Relaxed structures: Pm-3m Mg3NF3(100) on Fd-3m Ge(100)

1 cell of Mg3NF3(100) on 1 of Ge(100), with [001] along [011]; the film is strained by −4.3% and −4.3% in the plane and +2.5% along its normal. The learned potential PET-MAD placed the film on the substrate, for up to three pairs of terminations. DFT then relaxed up to 6 Å on each side of the interface, with the rest of the substrate held and the rest of the film rigid, and the same atoms of each slab alone.

The interface (15 F, 16 Ge, 2 H, 15 Mg and 5 N atoms), relaxed in r2SCAN+rVV10:
53
Lattice="4.0008 0 0 0 4.0008 0 0 0 57.6" pbc="T T F"
H 1.194 2.016 7.141
H 2.812 2.007 7.146
Ge 0.005 2.009 8.085
Ge 0.003 0.008 9.462
Ge 2.004 0.005 10.872
Ge 2.001 2.005 12.292
Ge 0 2 13.709
Ge 0 0 15.124
Ge 2 0 16.538
Ge 2 2 17.953
Ge 0 2 19.367
Ge 0 0 20.782
Ge 2 0 22.196
Ge 2 2 23.611
Ge 0.006 2.001 25.03
Ge 3.954 0.001 26.457
Ge 1.943 0.002 27.911
Ge 2.903 2.002 29.028
Mg 2.306 0.003 31.11
Mg 0.327 2.003 31.199
N 2.308 2.003 31.21
F 0.313 0.003 31.299
F 2.327 0.003 33.351
F 0.327 2.003 33.352
Mg 2.329 2.004 33.364
F 0.334 0.003 35.507
Mg 2.334 0.003 35.498
Mg 0.334 2.004 35.506
N 2.334 2.004 35.505
F 2.34 0.004 37.652
F 0.34 2.004 37.652
Mg 2.34 2.004 37.652
F 0.34 0.004 39.796
Mg 2.34 0.004 39.796
Mg 0.34 2.004 39.796
N 2.34 2.004 39.796
F 2.34 0.004 41.94
F 0.34 2.004 41.94
Mg 2.34 2.004 41.94
F 0.34 0.004 44.083
Mg 2.34 0.004 44.083
Mg 0.34 2.004 44.083
N 2.34 2.004 44.083
F 2.337 0.002 46.226
F 0.338 2.002 46.226
Mg 2.339 2.002 46.227
F 0.336 0.001 48.351
Mg 2.336 0.001 48.389
Mg 0.337 2.001 48.391
N 2.337 2.001 48.364
F 2.335 0.001 50.535
F 0.336 2.001 50.535
Mg 2.337 2 50.462

The strained slab of Pm-3m Mg3NF3(100) alone (15 F, 15 Mg and 5 N atoms), relaxed in r2SCAN+rVV10:
35
Lattice="4.0008 0 0 0 4.0008 0 0 0 33.6" pbc="T T F"
F 0.371 3.995 6.952
Mg 0.371 1.994 7.337
Mg 2.371 3.995 7.334
N 2.371 1.994 7.429
F 0.37 1.995 9.538
Mg 2.371 1.994 9.542
F 2.372 3.995 9.539
Mg 0.37 1.994 11.694
N 2.371 1.994 11.698
F 0.37 3.995 11.692
Mg 2.371 3.995 11.693
F 0.37 1.994 13.849
Mg 2.371 1.994 13.849
F 2.371 3.995 13.849
Mg 0.37 1.994 15.993
N 2.371 1.994 15.993
F 0.37 3.995 15.993
Mg 2.371 3.995 15.993
F 0.37 1.994 18.136
Mg 2.371 1.994 18.136
F 2.371 3.995 18.136
Mg 0.37 1.994 20.28
N 2.371 1.994 20.28
F 0.37 3.995 20.28
Mg 2.371 3.995 20.28
F 0.369 1.993 22.422
Mg 2.369 1.993 22.424
F 2.367 3.993 22.422
F 0.367 3.992 24.547
Mg 0.367 1.991 24.588
N 2.368 1.992 24.561
Mg 2.367 3.992 24.586
F 0.366 1.991 26.731
Mg 2.367 1.99 26.659
F 2.366 3.992 26.732

The interface (15 F, 16 Ge, 2 H, 15 Mg and 5 N atoms), relaxed in r2SCAN+rVV10:
53
Lattice="4.0008 0 0 0 4.0008 0 0 0 60.48" pbc="T T F"
H 1.194 2.016 7.768
H 2.812 2.007 7.773
Ge 0.005 2.009 8.713
Ge 0.003 0.008 10.09
Ge 2.004 0.005 11.499
Ge 2.001 2.005 12.92
Ge 0 2 14.337
Ge 0 0 15.751
Ge 2 0 17.166
Ge 2 2 18.58
Ge 0 2 19.995
Ge 0 0 21.409
Ge 2 0 22.824
Ge 2 2 24.238
Ge 0.009 2.002 25.672
Ge 0.057 0.002 27.104
Ge 2.076 0.001 28.551
Ge 1.61 2.001 29.904
F 1.357 0.028 32.859
Mg 1.343 2.028 32.866
F 3.347 2.029 32.853
Mg 1.362 0.028 34.966
F 3.362 0.029 35.032
N 1.359 2.029 35.003
Mg 3.36 2.029 34.969
Mg 1.366 2.029 37.141
F 1.369 0.029 37.158
F 3.366 2.029 37.157
Mg 1.368 0.028 39.297
F 3.368 0.028 39.297
N 1.368 2.028 39.297
Mg 3.368 2.028 39.297
F 1.368 0.028 41.441
Mg 1.368 2.028 41.441
F 3.368 2.028 41.441
Mg 1.368 0.028 43.585
F 3.368 0.028 43.585
N 1.368 2.028 43.585
Mg 3.368 2.028 43.585
F 1.368 0.028 45.728
Mg 1.368 2.028 45.728
F 3.368 2.028 45.728
Mg 1.365 0.027 47.882
F 3.367 0.028 47.86
N 1.367 2.027 47.87
Mg 3.367 2.027 47.881
F 1.364 0.024 50.023
Mg 1.366 2.025 50.031
F 3.364 2.025 50.022
N 1.362 2.024 52.142
Mg 1.361 0.024 52.26
Mg 3.363 2.025 52.265
F 3.363 0.024 52.701

The strained slab of Pm-3m Mg3NF3(100) alone (15 F, 15 Mg and 5 N atoms), relaxed in r2SCAN+rVV10:
35
Lattice="4.0008 0 0 0 4.0008 0 0 0 33.6" pbc="T T F"
F 1.418 0.033 6.841
F 3.418 2.034 6.84
Mg 1.418 2.034 6.948
Mg 1.418 0.034 9.017
F 3.419 0.034 9.046
N 1.419 2.034 9.031
Mg 3.419 2.034 9.018
F 1.419 0.034 11.172
Mg 1.419 2.035 11.178
F 3.42 2.035 11.172
Mg 1.42 0.035 13.324
F 3.421 0.035 13.324
N 1.42 2.036 13.324
Mg 3.421 2.036 13.324
F 1.42 0.035 15.468
Mg 1.42 2.036 15.468
F 3.421 2.036 15.468
Mg 1.42 0.035 17.611
F 3.421 0.035 17.611
N 1.42 2.036 17.611
Mg 3.421 2.036 17.611
F 1.42 0.035 19.755
Mg 1.42 2.036 19.755
F 3.421 2.036 19.755
Mg 1.417 0.034 21.909
F 3.42 0.035 21.887
N 1.419 2.034 21.897
Mg 3.419 2.034 21.908
F 1.417 0.032 24.05
F 3.416 2.032 24.049
Mg 1.418 2.033 24.058
N 1.415 2.031 26.169
Mg 1.413 0.032 26.287
Mg 3.415 2.033 26.292
F 3.415 0.031 26.728
